Relaxed point defects in SrBaTi2O6 (R3m)

Each is one defect in a periodic cell, named by the atoms that it adds and removes. Nearby atoms may have rearranged, and its site needn't be the most stable one. Unless it was free, the lattice is the bulk crystal's, which may come from another functional.

One Ti vacancy (Ba6O36Sr6Ti11, charge -4), loosely relaxed in r2SCAN:
59
Lattice="5.6037 -6.4706 -4.5926 -2.8019 8.0883 -4.5926 5.6037 6.4706 4.5926" pbc="T T T"
O 2.804 3.397 -7.9
Ti 2.816 4.842 -6.819
Sr 2.809 1.63 -5.889
O 4.214 -0.842 -5.703
O 5.625 1.592 -5.694
O 1.386 4.077 -5.698
O 4.21 4.073 -5.694
O 2.816 6.525 -5.686
Sr -0.211 6.569 -5.596
Sr 5.807 6.584 -5.599
Ti 2.812 -1.623 -4.507
Ti 0.007 3.242 -4.517
Ti 5.602 3.241 -4.524
Ti 2.804 8.058 -4.53
O 2.813 0.014 -3.489
O 1.407 2.446 -3.47
O 4.233 2.438 -3.469
O 6.993 2.465 -3.464
O 4.189 -2.389 -3.42
O 7.018 -2.395 -3.412
Ba 5.609 -0.008 -3.395
O 0.013 4.839 -3.44
O 5.593 4.836 -3.417
Ba 2.8 4.858 -3.4
Ba 8.408 4.941 -3.436
O 1.434 7.289 -3.404
O 4.181 7.296 -3.406
Ba -0.087 9.661 -3.441
Ba 5.694 9.664 -3.426
O -1.274 7.202 -3.313
O 6.885 7.208 -3.286
Ti 2.807 1.613 -2.24
Ti 8.405 1.639 -2.222
Ti -0.039 6.466 -2.229
Ti 5.638 6.485 -2.207
Ti 2.793 11.289 -2.246
O 4.211 0.818 -1.156
O 1.513 0.868 -1.247
O 9.692 0.892 -1.223
O 2.824 3.239 -1.152
O 1.392 10.46 -1.164
O 4.201 10.456 -1.156
O 2.787 12.78 -1.228
O 6.989 0.848 -1.146
Sr 5.6 3.233 -1.059
O 8.375 3.273 -1.145
O 1.434 5.628 -1.104
O 4.168 5.645 -1.093
O 6.966 5.629 -1.083
Sr 2.803 8.077 -1.083
O 5.574 8.07 -1.077
Sr 0.009 3.02 -0.999
Ti 2.797 4.866 0.05
O 5.603 1.606 1.1
O 4.203 4.013 1.128
O 2.794 6.497 1.133
O 7.033 4.023 1.157
O 4.196 8.944 1.151
Ba 5.599 6.467 1.293

One interstitial Ba atom (Ba7O36Sr6Ti12, charge +2), loosely relaxed in r2SCAN:
61
Lattice="5.6037 -6.4706 -4.5926 -2.8019 8.0883 -4.5926 5.6037 6.4706 4.5926" pbc="T T T"
O 2.77 3.165 -8.076
Ti 2.66 4.723 -6.923
O 5.599 1.492 -5.768
O 4.061 3.769 -5.793
O 1.344 4.007 -5.757
O 2.831 6.375 -5.789
O 4.177 -0.867 -5.747
Sr 2.863 1.6 -5.673
Sr 0.105 6.457 -5.724
Sr 5.91 7.61 -4.783
Ti 2.829 -1.545 -4.582
Ti -2.545 8.103 -4.576
Ti 2.816 8.071 -4.567
Ti 0 3.233 -4.474
Ti 5.657 3.164 -4.518
O 6.871 -2.57 -3.724
O 5.614 4.835 -3.592
O 2.813 -0.03 -3.48
O 1.379 2.381 -3.46
Ba 2.85 4.834 -3.494
O -1.338 7.214 -3.518
O 1.396 7.229 -3.498
Ba 0.075 9.552 -3.543
O 2.821 9.693 -3.45
O 4.15 -2.467 -3.438
Ba 5.661 -0.071 -3.427
O 4.234 2.356 -3.439
O 6.984 2.37 -3.448
O 0.006 4.794 -3.436
Ba 8.378 4.888 -3.442
O 4.137 7.321 -3.337
Ba 5.507 9.93 -3.258
O 7.128 7.293 -2.998
Ti 2.886 1.639 -2.322
Ti 8.438 1.758 -2.266
Ti 0.066 6.451 -2.258
Ti 2.845 11.308 -2.29
Ti 5.645 6.498 -2.063
Ba 8.242 -2.43 -1.781
O 1.467 0.687 -1.161
O 4.22 0.747 -1.172
O 9.913 1.105 -1.209
O 2.804 3.147 -1.239
Sr 0.025 3.249 -1.157
O 1.434 5.635 -1.228
O 4.184 5.567 -1.196
O 1.431 10.289 -1.184
O 6.995 0.834 -1.115
Sr 5.61 3.206 -1.107
O 8.269 3.249 -1.146
Sr 2.812 8.097 -1.139
O 4.163 10.583 -1.112
O 2.491 12.99 -1.071
O 6.904 5.563 -1.031
O 5.449 8.047 -1.046
Ti 2.814 4.873 -0.111
O 4.269 3.919 0.966
O 2.806 6.337 1.126
O 4.127 8.946 1.126
Ba 5.563 6.448 1.223
O 6.989 4.083 1.301

One interstitial Sr atom (Ba6O36Sr7Ti12, charge +3, atomic moments summing to 0.9 μB), loosely relaxed in r2SCAN:
61
Lattice="5.6037 -6.4706 -4.5926 -2.8019 8.0883 -4.5926 5.6037 6.4706 4.5926" pbc="T T T"
O 2.801 3.2 -8.051
Ti 2.721 4.815 -6.87
Sr 5.587 5.428 -6.461
O 5.618 1.501 -5.767
O 4.128 3.776 -5.795
O 3.132 6.399 -5.768
O 4.207 -0.843 -5.731
Sr 2.818 1.607 -5.71
O 1.395 4.086 -5.722
Sr 0.012 6.455 -5.712
Sr 5.629 7.427 -5.005
Ti 2.804 -1.541 -4.568
Ti 5.62 3.149 -4.523
Ti 0.001 3.239 -4.467
Ti -2.703 8.119 -4.54
Ti 2.737 8.111 -4.531
O 6.943 -2.571 -3.657
O 5.604 4.875 -3.668
Ba 0.009 9.514 -3.553
O 2.797 -0.012 -3.484
Ba 2.851 4.848 -3.468
O -1.4 7.217 -3.508
O 1.394 7.211 -3.527
O 2.796 9.673 -3.459
O 4.193 -2.414 -3.377
Ba 5.658 -0.049 -3.402
O 1.392 2.402 -3.442
O 4.236 2.365 -3.422
O 7.008 2.395 -3.444
O -0.004 4.798 -3.418
Ba 8.361 4.887 -3.442
O 4.136 7.361 -3.259
Ba 5.597 9.864 -3.296
O 7.056 7.357 -3.217
Ti 2.834 1.633 -2.319
Ti 2.874 11.307 -2.266
Ti 8.408 1.768 -2.238
Ti 0.014 6.416 -2.224
Ti 5.614 6.536 -2.114
O 1.403 0.693 -1.151
O 4.194 0.691 -1.166
O 2.813 3.143 -1.222
O 1.434 5.64 -1.193
O 4.211 5.614 -1.159
O 1.47 10.263 -1.203
O 2.458 12.897 -1.153
O 6.956 0.977 -1.109
O 9.851 1.01 -1.118
Sr 0.015 3.234 -1.122
Sr 5.607 3.236 -1.11
O 8.375 3.279 -1.139
O 6.959 5.614 -1.103
Sr 2.802 8.088 -1.115
O 5.569 8.08 -1.068
O 4.2 10.579 -1.128
Ti 2.812 4.861 -0.06
O 4.262 3.898 0.953
O 4.161 8.907 1.132
O 7.008 4.067 1.236
O 2.804 6.275 1.246
Ba 5.558 6.453 1.22

One interstitial Ti atom (Ba6O36Sr6Ti13, charge +4), loosely relaxed in r2SCAN:
61
Lattice="5.6037 -6.4706 -4.5926 -2.8019 8.0883 -4.5926 5.6037 6.4706 4.5926" pbc="T T T"
Ti 2.729 1.718 -9.086
O 2.884 3.205 -8.031
Ti 2.809 4.95 -6.787
O 4.2 -0.881 -5.766
O 5.426 1.544 -5.779
O 4.517 4.271 -5.768
Sr 2.747 1.614 -5.675
O 1.576 4.023 -5.72
Sr 0.093 6.466 -5.718
O 2.818 6.519 -5.676
Sr 5.339 7.098 -5.249
Ti 2.812 -1.505 -4.621
Ti 2.667 8.144 -4.533
Ti 0.001 3.222 -4.445
Ti 5.554 3.203 -4.448
O -1.438 7.144 -3.569
Ba -0.122 9.455 -3.597
O 2.861 -0.026 -3.456
O 1.395 2.351 -3.463
O 7.027 2.414 -3.499
Ba 8.356 4.877 -3.461
O 4.377 -2.441 -3.424
Ba 5.612 0.024 -3.409
O 4.182 2.446 -3.441
O 0.061 4.802 -3.417
O 5.65 4.823 -3.436
Ba 2.804 4.871 -3.397
O 1.388 7.292 -3.415
O 6.986 7.332 -3.368
O 2.938 9.685 -3.427
Ba 5.701 9.794 -3.353
O 4.155 7.296 -3.274
O 7.316 -2.41 -3.182
Ti 3.085 11.198 -2.356
Ti 2.71 1.635 -2.264
Ti -0.089 6.486 -2.265
Ti 8.374 1.718 -2.245
Ti 5.571 6.528 -2.177
Ti 0.527 11.649 -2.043
O 1.412 10.203 -1.352
O 2.022 12.647 -1.331
O 1.359 0.615 -1.195
O 2.624 3.146 -1.164
O 4.189 0.812 -1.109
O 6.951 0.939 -1.146
O 9.789 0.864 -1.08
Sr 5.604 3.231 -1.147
O 8.372 3.249 -1.134
Sr -0.056 3.275 -1.144
O 1.387 5.645 -1.089
O 4.226 5.57 -1.102
O 7.025 5.681 -1.086
Sr 2.798 8.064 -1.123
O 5.572 8.08 -1.096
O 4.268 10.616 -1.087
Ti 2.753 4.953 -0.04
O 4.225 3.716 0.964
O 2.849 6.439 1.16
Ba 5.548 6.437 1.209
O 4.223 8.935 1.193
O 7.068 4.103 1.265

One interstitial Ti atom (Ba6O36Sr6Ti13, charge +3, atomic moments summing to 0.9 μB), loosely relaxed in r2SCAN:
61
Lattice="5.6037 -6.4706 -4.5926 -2.8019 8.0883 -4.5926 5.6037 6.4706 4.5926" pbc="T T T"
O 2.88 3.192 -8.037
Ti 2.829 4.941 -6.796
O 4.199 -0.883 -5.774
O 5.423 1.545 -5.773
O 4.525 4.262 -5.77
Sr 2.742 1.608 -5.67
O 1.584 4.01 -5.721
Sr 0.082 6.468 -5.718
O 2.812 6.508 -5.683
Sr 5.326 7.072 -5.268
Ti 2.79 -1.531 -4.591
Ti -0.018 3.243 -4.479
Ti 5.557 3.21 -4.466
Ti 2.659 8.146 -4.53
Ti 8.318 8.171 -4.509
O -1.437 7.143 -3.566
Ba -0.117 9.472 -3.588
O 2.868 -0.022 -3.46
O 1.396 2.341 -3.461
O 7.014 2.405 -3.474
Ba 8.355 4.872 -3.468
O 4.389 -2.447 -3.436
Ba 5.608 0.02 -3.41
O 4.182 2.449 -3.443
O 0.066 4.798 -3.414
O 5.649 4.825 -3.425
Ba 2.8 4.866 -3.402
O 1.384 7.288 -3.414
O 6.978 7.337 -3.366
O 2.913 9.68 -3.431
O 4.153 7.302 -3.29
Ba 5.686 9.8 -3.349
O 7.32 -2.418 -3.191
Ti 3.021 11.208 -2.35
Ti 2.697 1.638 -2.273
Ti 8.375 1.715 -2.255
Ti -0.103 6.481 -2.259
Ti 5.574 6.518 -2.177
Ti 0.614 11.663 -2.033
O 1.448 10.186 -1.272
O 2.082 12.714 -1.283
O 1.361 0.617 -1.198
O 2.623 3.154 -1.168
Sr 5.595 3.226 -1.155
Sr -0.062 3.277 -1.151
O 4.186 0.81 -1.112
O 6.948 0.929 -1.136
O 9.78 0.868 -1.075
O 8.368 3.249 -1.134
O 1.382 5.643 -1.087
O 4.209 5.592 -1.119
O 7.019 5.688 -1.09
Sr 2.793 8.054 -1.125
O 5.568 8.078 -1.095
O 4.294 10.608 -1.083
Ti 2.755 4.938 -0.031
O 4.256 3.787 0.919
O 2.847 6.446 1.161
Ba 5.547 6.428 1.208
O 4.218 8.932 1.201
O 7.096 4.11 1.261

O in place of one Ba atom (Ba5O37Sr6Ti12, charge -2), loosely relaxed in r2SCAN:
60
Lattice="5.6037 -6.4706 -4.5926 -2.8019 8.0883 -4.5926 5.6037 6.4706 4.5926" pbc="T T T"
O 4.045 0.759 -7.642
Ti 2.874 4.782 -6.837
O 1.39 4.106 -5.756
Sr 0.057 6.399 -5.756
O 4.247 -0.795 -5.689
O 4.168 3.991 -5.699
O 2.839 6.467 -5.708
Sr 5.577 6.466 -5.655
O 5.753 1.577 -5.636
Sr 2.782 1.657 -5.615
Ti 5.604 -6.413 -4.574
Ti 5.596 3.216 -4.562
Ti 2.808 -1.61 -4.499
Ti 0.027 3.27 -4.502
Ti 2.692 8.101 -4.455
O -0.956 8.049 -4.127
O 1.465 2.525 -3.534
O -0.009 4.917 -3.475
O 5.595 4.868 -3.456
O 6.962 7.287 -3.478
O 5.49 -4.798 -3.448
O 4.196 -2.373 -3.425
O 7.022 -2.406 -3.409
O 2.781 0.031 -3.444
O 4.265 2.426 -3.432
O 7.041 2.475 -3.419
Ba 2.835 4.867 -3.399
Ba 8.408 4.852 -3.395
O 4.191 7.332 -3.442
Ba 5.581 9.715 -3.407
Ba 5.607 -0.005 -3.343
O 1.483 7.233 -3.337
Ti 8.37 1.615 -2.223
Ti 5.618 6.488 -2.245
Ti 2.738 11.27 -2.222
Ti 2.781 1.636 -2.137
Ti 0.095 6.472 -2.112
O 1.211 1.095 -1.37
O 2.906 3.279 -1.152
O 7.006 5.673 -1.159
O 4.17 10.506 -1.155
O 4.147 0.752 -1.141
O 9.767 0.78 -1.141
O 6.987 0.883 -1.145
Sr 5.584 3.227 -1.067
O 8.459 3.245 -1.133
O 1.385 5.576 -1.107
O 4.209 5.712 -1.143
Sr 2.833 8.085 -1.062
O 5.638 8.105 -1.149
O 1.419 10.592 -1.096
O 2.9 12.984 -1.098
Sr -0.02 3.257 -1.042
Ti 2.826 4.753 0.131
O 5.601 1.654 1.144
O 7.023 4.064 1.141
O 2.787 6.496 1.139
O 4.236 4.122 1.194
Ba 5.595 6.485 1.156
O 4.254 8.922 1.166

O in place of one Ba atom (Ba5O37Sr6Ti12, charge -4), loosely relaxed in r2SCAN:
60
Lattice="5.6037 -6.4706 -4.5926 -2.8019 8.0883 -4.5926 5.6037 6.4706 4.5926" pbc="T T T"
O 2.806 3.235 -7.975
Ti 2.926 4.755 -6.883
Sr 0.047 6.18 -5.821
Sr 2.824 1.636 -5.668
O 5.722 1.63 -5.667
O 1.409 4.026 -5.733
O 4.211 4.111 -5.675
Sr 5.661 6.447 -5.709
O 2.761 6.517 -5.676
O 4.18 -0.753 -5.568
Ti 2.721 8.097 -4.581
Ti 2.779 -1.611 -4.515
Ti 0.051 3.187 -4.49
Ti 5.599 3.198 -4.503
O 1.464 2.436 -3.584
O 4.255 2.445 -3.494
O 4.193 -2.44 -3.401
O 6.969 -2.372 -3.373
Ba 5.589 0.025 -3.37
O 7.005 2.462 -3.398
Ba 2.801 4.81 -3.394
O -0.009 4.854 -3.377
Ba 8.424 4.882 -3.399
O 1.44 7.243 -3.363
O 4.208 7.251 -3.402
Ba 5.636 9.669 -3.411
O 5.606 4.84 -3.345
O 6.961 7.249 -3.331
O 2.83 9.673 -3.312
O 2.739 -0.043 -3.197
O -1.523 7.226 -3.115
Ti 5.63 6.512 -2.321
Ti 0.012 6.628 -2.284
Ti 2.729 11.207 -2.274
Ti 8.456 1.554 -2.19
Ti 2.609 1.428 -1.858
O 0.729 1.392 -1.492
O 4.443 0.989 -1.154
O 9.639 0.694 -1.081
O 7.006 0.841 -1.071
O 2.784 3.219 -1.102
Sr 5.582 3.223 -1.121
O 8.433 3.265 -1.105
O 1.396 5.634 -1.081
O 4.151 5.605 -1.082
Sr 2.801 8.067 -1.098
O 5.507 8.081 -1.107
O 4.185 10.531 -1.104
Sr -0.086 3.51 -1.046
O 7.019 5.695 -1.049
O 1.438 10.65 -1.037
O 2.289 0.236 -0.41
Ti 0.412 0.127 -0.073
Ti 2.798 4.787 0.033
Ba 5.555 6.428 1.135
O 6.984 3.999 1.153
O 4.199 4.086 1.239
O 2.765 6.494 1.17
O 4.216 8.894 1.214
O 5.765 4.995 3.526

O in place of one Ba atom (Ba5O37Sr6Ti12, charge -1, atomic moments summing to 0.9 μB), loosely relaxed in r2SCAN:
60
Lattice="5.6037 -6.4706 -4.5926 -2.8019 8.0883 -4.5926 5.6037 6.4706 4.5926" pbc="T T T"
O 4.215 0.934 -7.48
Ti 2.811 4.758 -6.919
O 1.418 4.096 -5.754
O 4.29 -0.814 -5.691
O 4.192 4.009 -5.698
Sr 5.514 6.42 -5.711
O 2.843 6.516 -5.654
Sr 2.693 1.649 -5.586
O 5.782 1.581 -5.598
Ti 5.554 3.183 -4.661
Ti 2.64 8.076 -4.526
O -1.036 7.89 -4.078
O 5.543 -4.791 -3.471
O 1.454 2.54 -3.49
O -0.006 4.989 -3.452
O 4.238 -2.388 -3.398
O 7.044 -2.388 -3.369
O 2.799 0.048 -3.421
Ba 5.579 -0.008 -3.361
O 4.279 2.455 -3.421
O 7.052 2.504 -3.4
Ba 2.833 4.843 -3.433
O 5.622 4.921 -3.436
Ba 8.404 4.878 -3.41
O 4.247 7.327 -3.394
O 7.049 7.332 -3.439
Ba 5.559 9.722 -3.423
O 1.511 7.255 -3.293
Ti 8.288 1.622 -2.299
Ti 5.539 6.441 -2.3
Ti 2.717 11.223 -2.271
Ti 2.74 1.615 -2.169
Ti 0.179 6.35 -2.115
O 1.233 1.065 -1.343
Sr 2.854 -1.735 -1.246
O 4.147 0.751 -1.106
O 9.745 0.81 -1.147
O 6.973 0.899 -1.139
Sr -0.051 3.231 -1.092
Sr 5.565 3.213 -1.121
O 2.908 3.274 -1.12
O 8.461 3.272 -1.116
O 1.456 5.56 -1.071
O 4.249 5.69 -1.132
O 7.061 5.703 -1.131
Sr 2.818 8.087 -1.099
O 5.642 8.142 -1.105
O 4.202 10.53 -1.131
O 1.434 10.596 -1.086
O 2.911 13.031 -1.067
Ti 11.031 0.069 -0.071
Ti 8.36 4.854 0.02
Ti 5.589 9.682 0.038
Ti 2.822 4.694 0.132
O 7.039 4.072 1.149
Ba 5.59 6.477 1.143
O 5.623 1.662 1.178
O 4.251 4.126 1.228
O 2.796 6.525 1.16
O 4.26 8.953 1.183

O in place of one Sr atom (Ba6O37Sr5Ti12, charge -2), loosely relaxed in r2SCAN:
60
Lattice="5.6037 -6.4706 -4.5926 -2.8019 8.0883 -4.5926 5.6037 6.4706 4.5926" pbc="T T T"
Ti 2.784 1.609 -9.083
Ti 2.81 4.748 -6.771
O 4.29 -0.875 -5.68
O 5.699 1.655 -5.697
O 1.383 4.129 -5.716
O 4.249 4.141 -5.727
Sr 5.595 6.468 -5.711
Sr -0.013 6.479 -5.648
Ti 2.749 8.085 -4.555
Ti 5.566 3.178 -4.528
Ti 2.914 -1.641 -4.414
O 6.942 7.309 -3.637
O 5.626 -4.776 -3.497
O 5.603 4.915 -3.487
O -1.369 7.278 -3.486
O 4.257 -2.443 -3.422
O 7.047 -2.375 -3.427
Ba 5.623 0.021 -3.39
O 1.363 2.443 -3.369
O 7.01 2.477 -3.411
Ba 2.775 4.833 -3.42
O 0.026 4.925 -3.389
Ba 8.413 4.897 -3.4
O 1.432 7.324 -3.42
O 4.199 7.282 -3.447
Ba -0.013 9.705 -3.384
O 2.845 9.732 -3.416
Ba 5.617 9.696 -3.391
O 2.862 -0.067 -3.305
O 4.273 2.486 -3.341
Ti 2.737 1.624 -2.295
Ti 5.521 6.467 -2.327
Ti 8.428 1.655 -2.199
Ti -0.068 6.446 -2.219
Ti 2.816 11.339 -2.214
O 9.86 0.881 -1.186
O 7.067 5.263 -1.166
O 4.276 5.66 -1.163
O 5.269 8.289 -1.164
O 5.597 -1.592 -1.134
O 1.455 0.839 -1.135
O 7.057 0.805 -1.14
O 4.246 0.86 -1.094
Sr 0.017 3.222 -1.115
Sr 5.539 3.184 -1.072
O 8.451 3.202 -1.079
O 2.809 3.252 -1.127
O 1.444 5.71 -1.136
O 6.972 6.736 -1.088
Sr 2.738 8.087 -1.097
O 1.446 10.557 -1.133
O 4.213 10.683 -1.073
Ti 5.569 9.662 0.004
Ti 2.778 4.854 0.074
O 4.229 4.062 1.133
O 2.843 6.51 1.116
O 7.083 4.049 1.219
Ba 5.605 6.48 1.166
O 4.209 8.996 1.201
O 5.61 4.917 3.418

O in place of one Sr atom (Ba6O37Sr5Ti12, charge -4), loosely relaxed in r2SCAN:
60
Lattice="5.6037 -6.4706 -4.5926 -2.8019 8.0883 -4.5926 5.6037 6.4706 4.5926" pbc="T T T"
Ti 2.84 4.803 -6.837
O 2.567 1.507 -5.794
O 5.662 1.532 -5.754
O 4.203 4.125 -5.753
O 4.219 -0.98 -5.698
O 1.288 4.157 -5.685
Sr 0.03 6.474 -5.714
Sr 5.622 6.449 -5.589
Ti 2.886 -1.62 -4.567
Ti 5.633 3.234 -4.565
Ti 0.113 3.293 -4.523
Ti -2.726 8.114 -4.529
O -1.38 7.224 -3.564
O 6.969 7.263 -3.611
O 5.544 -4.8 -3.545
O 6.981 2.383 -3.455
O 5.597 4.689 -3.513
O 4.06 7.346 -3.53
O 4.109 -2.47 -3.396
O 6.86 -2.448 -3.423
Ba 5.579 -0.01 -3.44
O -0.068 4.824 -3.417
Ba 8.397 4.818 -3.439
Ba 2.906 4.889 -3.393
O 1.336 7.218 -3.43
Ba -0.027 9.679 -3.401
O 2.712 9.707 -3.437
Ba 5.56 9.698 -3.44
O 2.743 -0.103 -3.308
O 4.201 2.399 -3.306
O 1.299 2.477 -3.3
Ti 2.835 1.585 -2.342
Ti 8.427 1.596 -2.291
Ti 2.822 11.313 -2.254
Ti 0.014 6.507 -2.246
Ti 6.822 7.182 -1.753
O 5.517 -1.612 -1.171
O 1.302 0.792 -1.153
O 9.72 0.78 -1.16
O 6.88 0.862 -1.154
Sr 5.62 3.326 -1.186
O 1.334 5.609 -1.153
Sr 2.904 8.013 -1.183
O 2.728 12.916 -1.157
O 4.056 0.774 -1.117
Sr 0.036 3.225 -1.121
O 2.719 3.189 -1.079
O 8.333 3.188 -1.1
O 1.374 10.438 -1.131
O 4.126 10.515 -1.115
O 6.967 5.463 -1.035
O 4.059 5.581 -1.003
O 5.407 8.176 -1.035
Ti 5.623 0.007 0.005
Ti 2.821 4.806 0.026
O 6.921 3.98 1.197
O 2.713 6.442 1.213
Ba 5.555 6.435 1.197
O 4.13 8.887 1.213
O 4.087 4.022 1.251

O in place of one Sr atom (Ba6O37Sr5Ti12, charge -1, atomic moments summing to 0.9 μB), loosely relaxed in r2SCAN:
60
Lattice="5.6037 -6.4706 -4.5926 -2.8019 8.0883 -4.5926 5.6037 6.4706 4.5926" pbc="T T T"
Ti 2.784 1.602 -9.105
Ti 2.811 4.712 -6.756
O 4.284 -0.873 -5.682
O 5.699 1.651 -5.702
O 1.386 4.118 -5.71
O 4.265 4.136 -5.699
O 2.813 6.5 -5.714
Sr -0.035 6.473 -5.637
Ti 2.712 8.08 -4.587
Ti 5.551 3.16 -4.538
Ti 2.95 -1.679 -4.367
O 6.916 7.299 -3.67
O 5.624 -4.793 -3.473
O -1.382 7.265 -3.467
O 4.275 -2.46 -3.393
O 7.055 -2.391 -3.43
Ba 5.624 0.022 -3.391
O 1.366 2.44 -3.365
O 4.267 2.48 -3.355
O 7.012 2.471 -3.409
Ba 2.754 4.826 -3.405
O 0.009 4.905 -3.401
O 5.619 4.912 -3.415
Ba 8.4 4.87 -3.409
O 1.42 7.316 -3.435
O 4.181 7.285 -3.436
Ba -0.006 9.702 -3.399
O 2.834 9.733 -3.407
Ba 5.605 9.687 -3.386
O 2.851 -0.06 -3.324
Ti 5.458 6.492 -2.38
Ti 2.737 1.624 -2.305
Ti 8.409 1.647 -2.202
Ti -0.092 6.456 -2.213
Ti 2.774 11.318 -2.238
O 7.186 6.83 -1.297
Sr 8.394 -1.616 -1.162
O 9.856 0.897 -1.172
O 4.277 5.671 -1.156
O 1.454 0.841 -1.13
O 7.052 0.823 -1.126
O 4.245 0.855 -1.107
Sr 0.019 3.219 -1.107
Sr 5.549 3.188 -1.087
O 2.821 3.253 -1.129
O 8.411 3.26 -1.094
O 7.067 5.49 -1.052
O 1.441 5.697 -1.125
Sr 2.74 8.096 -1.087
O 5.349 8.195 -1.116
O 1.435 10.567 -1.126
O 4.218 10.608 -1.094
Ti 5.56 9.681 0.04
Ti 2.762 4.852 0.052
O 4.241 4.063 1.147
O 2.838 6.507 1.145
O 7.076 4.056 1.178
Ba 5.606 6.495 1.191
O 4.207 8.98 1.198
O 5.643 4.905 3.426

O in place of one Sr atom (Ba6O37Sr5Ti12, charge -3, atomic moments summing to 0.8 μB), loosely relaxed in r2SCAN:
60
Lattice="5.6037 -6.4706 -4.5926 -2.8019 8.0883 -4.5926 5.6037 6.4706 4.5926" pbc="T T T"
O 2.713 3.209 -8.038
Ti 2.842 4.795 -6.814
O 5.695 1.533 -5.759
O 4.207 -0.972 -5.706
O 2.828 1.612 -5.71
O 1.29 4.143 -5.68
O 4.221 4.133 -5.748
Sr 0.019 6.464 -5.713
Sr 5.602 6.45 -5.577
Ti 2.889 -1.644 -4.558
Ti 5.635 3.238 -4.561
Ti -2.722 8.089 -4.571
Ti 0.093 3.315 -4.504
O -1.396 7.215 -3.556
O 6.828 -2.498 -3.463
O 6.992 2.37 -3.461
O 5.608 4.69 -3.516
Ba 8.391 4.789 -3.451
O 6.967 7.255 -3.52
O 4.048 7.359 -3.535
O 4.091 -2.461 -3.39
O 2.716 -0.049 -3.406
Ba 5.566 -0.012 -3.443
O -0.073 4.823 -3.417
Ba 2.903 4.894 -3.38
O 1.327 7.213 -3.449
Ba -0.039 9.67 -3.403
O 4.217 2.41 -3.306
O 1.294 2.476 -3.319
Ti 2.841 1.623 -2.34
Ti 8.395 1.583 -2.294
Ti 2.794 11.296 -2.275
Ti 0.014 6.51 -2.235
Ti 6.929 7.231 -1.72
O 5.531 -1.627 -1.177
O 4.028 0.735 -1.151
O 6.868 0.871 -1.16
Sr 5.603 3.342 -1.183
O 1.331 5.596 -1.152
Sr 2.902 8.004 -1.18
O 1.288 0.81 -1.141
O 9.706 0.781 -1.129
Sr 0.021 3.222 -1.124
O 2.734 3.176 -1.095
O 8.318 3.208 -1.113
O 6.968 5.548 -1.083
O 5.502 8.15 -1.066
O 1.388 10.436 -1.138
O 4.13 10.496 -1.139
O 2.712 12.921 -1.135
O 4.049 5.578 -0.985
Ti 5.605 0.003 0
Ti 2.803 4.808 0.039
O 5.496 1.632 1.132
Ba 8.331 1.617 1.14
O 6.903 4.01 1.174
O 2.695 6.415 1.237
Ba 5.532 6.43 1.202
O 4.128 8.855 1.185
O 4.07 4.012 1.263

O in place of one Ti atom (Ba6O37Sr6Ti11, charge -2), loosely relaxed in r2SCAN:
60
Lattice="5.6037 -6.4706 -4.5926 -2.8019 8.0883 -4.5926 5.6037 6.4706 4.5926" pbc="T T T"
O 2.643 1.764 -7.959
Ti 2.765 4.902 -6.726
O 4.122 3.959 -5.765
O 4.207 -0.788 -5.712
O 5.62 1.579 -5.735
O 1.369 4.129 -5.706
O 2.883 6.46 -5.744
Sr 2.822 1.598 -5.461
Ti -0.041 3.263 -4.517
Ti 5.628 3.266 -4.531
Ti 2.779 8.101 -4.507
O -0.972 7.005 -3.555
O 5.375 -4.835 -3.495
O 6.974 -2.549 -3.49
O 4.21 -2.442 -3.461
O 1.469 2.386 -3.506
O 7.012 2.466 -3.538
O 5.67 4.918 -3.498
Ba 8.434 4.984 -3.457
O 4.336 7.284 -3.494
O 6.969 7.49 -3.494
O 2.811 9.661 -3.468
O 2.836 -0.024 -3.434
Ba 5.6 -0.009 -3.4
O 4.291 2.45 -3.438
Ba 2.825 4.845 -3.389
Ba -0.119 9.588 -3.443
O 0.074 4.654 -3.278
O 1.613 7.242 -3.328
Ti 2.726 11.331 -2.257
Ti 2.77 1.612 -2.219
Ti 8.378 1.627 -2.246
Ti 0.009 6.436 -2.207
Ti 5.544 6.504 -2.143
O 9.673 0.928 -1.267
Sr 2.619 -1.546 -1.187
O 1.483 0.926 -1.226
O 6.954 0.889 -1.174
O 2.909 3.247 -1.167
O 8.373 3.314 -1.201
O 7.031 5.743 -1.158
O 1.368 10.468 -1.207
Sr 8.566 -1.448 -1.056
O 4.207 0.739 -1.105
Sr -0.051 3.066 -1.103
Sr 5.574 3.216 -1.085
O 1.479 5.605 -1.085
O 4.235 5.705 -1.128
Sr 2.753 8.098 -1.077
O 5.624 8.101 -1.145
O 4.217 10.526 -1.129
Ti 8.4 4.831 0.02
Ti 2.727 4.793 0.084
O 4.205 3.984 1.093
O 7.004 4.05 1.089
O 4.173 8.887 1.072
Ba 8.346 1.658 1.163
O 2.76 6.403 1.176
Ba 5.577 6.479 1.294
O 5.557 4.718 3.331
